Relaxed structures from a DFT study of the aqueous cleavage of the Ge-H bond of Ge(GeH3)F2-H (a cluster model of germanium) by HF2⁻; 3 further explicit waters

They can include metastable forms and fragments. Learned potentials proposed many of the starting structures.

The reactants' complex (4 F, 2 Ge, 11 H and 3 O atoms, charge -1, singlet), relaxed in B3LYP-D4 in a continuum of water:
20
pbc="F F F"
F -0.475 -1.782 -1.753
Ge 0.832 -0.907 -0.801
F 2.063 -2.228 -1.007
Ge 0.084 -1.027 1.508
H 1.285 0.131 -1.821
F -0.843 1.148 -0.622
F -3.047 0.893 -0.011
O 1.127 2.625 0.377
O 2.845 0.474 0.345
O -3.209 -1.642 -1.138
H 1 -2.036 2.223
H 0.192 0.355 2.16
H -1.368 -1.527 1.502
H -2.024 1.027 -0.281
H 0.348 2.147 -0.002
H 2.319 1.31 0.414
H 3.046 0.228 1.261
H 1.344 3.311 -0.272
H -2.265 -1.739 -1.365
H -3.253 -0.76 -0.718

The products' complex (4 F, 2 Ge, 11 H and 3 O atoms, charge -1, singlet), relaxed in B3LYP-D4 in a continuum of water:
20
pbc="F F F"
F 0.934 -2.406 -0.834
Ge -0.736 -1.6 -0.442
F -0.411 -0.482 -1.802
Ge -0.289 -1.391 1.95
H 1.258 2.02 -2.399
F -1.551 -3.029 -1.146
F -2.445 -0.753 -0.313
O -1.802 1.851 0.153
O 2.692 -0.229 -0.514
O 0.938 1.683 0.589
H -1.022 -0.153 2.479
H 1.226 -1.296 2.162
H -0.851 -2.673 2.588
H -1.982 2.357 -0.654
H -0.033 1.719 0.411
H 0.982 2.485 -2.934
H 2.039 0.409 -0.15
H 2.175 -1.045 -0.656
H 1.004 1.59 1.551
H -2.128 0.943 -0.04

An intermediate (4 F, 2 Ge, 11 H and 3 O atoms, charge -1, singlet), relaxed in B3LYP-D4 in a continuum of water:
20
pbc="F F F"
F 0.969 2.343 1.117
Ge -0.509 1.132 1.447
F -1.792 -0.289 1.855
Ge -1.263 1.252 -0.869
H -0.925 1.904 2.704
F 0.776 -0.094 1.884
F 2.101 -1.066 -1.745
O 2.556 1.63 -0.993
O -1.699 -2.306 0.1
O 1 -2.115 0.115
H -0.981 2.66 -1.421
H -0.514 0.206 -1.708
H -2.774 0.964 -0.918
H 0.023 -2.255 -0.019
H 2.347 0.704 -1.218
H 1.979 1.852 -0.231
H -2.113 -1.982 -0.714
H -1.814 -1.572 0.752
H 1.03 -1.439 0.828
H 1.603 -1.529 -0.968

An intermediate (4 F, 2 Ge, 11 H and 3 O atoms, charge -1, singlet), relaxed in B3LYP-D4 in a continuum of water:
20
pbc="F F F"
F 3.17 0.721 1.444
Ge 1.466 0.013 1.159
F 1.339 0.939 -0.4
Ge 0.31 1.044 3.036
H 1.947 -1.413 0.878
F -2.23 1.132 -2.427
F -2.362 0.861 -0.161
O -0.228 -2.318 -1.669
O -0.513 -0.834 0.588
O 0.236 0.115 -2.827
H -0.866 1.864 2.484
H 1.291 1.947 3.8
H -0.21 -0.079 3.948
H 0.691 0.454 -2.032
H -0.421 -1.443 -0.192
H 0.591 -2.838 -1.674
H -1.212 -0.172 0.329
H -0.666 0.506 -2.766
H -0.023 -1.506 -2.201
H -2.308 1.006 -1.317

An intermediate (4 F, 2 Ge, 11 H and 3 O atoms, charge -1, singlet), relaxed in B3LYP-D4 in a continuum of water:
20
pbc="F F F"
F -3.626 0.426 -0.177
Ge -1.891 0.643 -0.984
F -1.21 1.506 0.722
Ge -1.19 -1.564 -0.197
H -2.24 2.068 -1.45
F -2.506 -0.106 -2.649
F -0.063 0.962 -1.813
O 2.248 0.066 -1.237
O 2.188 -0.68 1.134
O 0.653 0.865 2.334
H 0.07 -2.089 -0.923
H -2.315 -2.597 -0.453
H -0.889 -1.599 1.32
H 2.869 0.803 -1.348
H 1.338 0.43 -1.473
H -0.085 1.131 1.702
H 2.223 -0.365 0.115
H 1.113 1.686 2.571
H 1.534 -0.019 1.656
H 1.78 -1.564 1.15
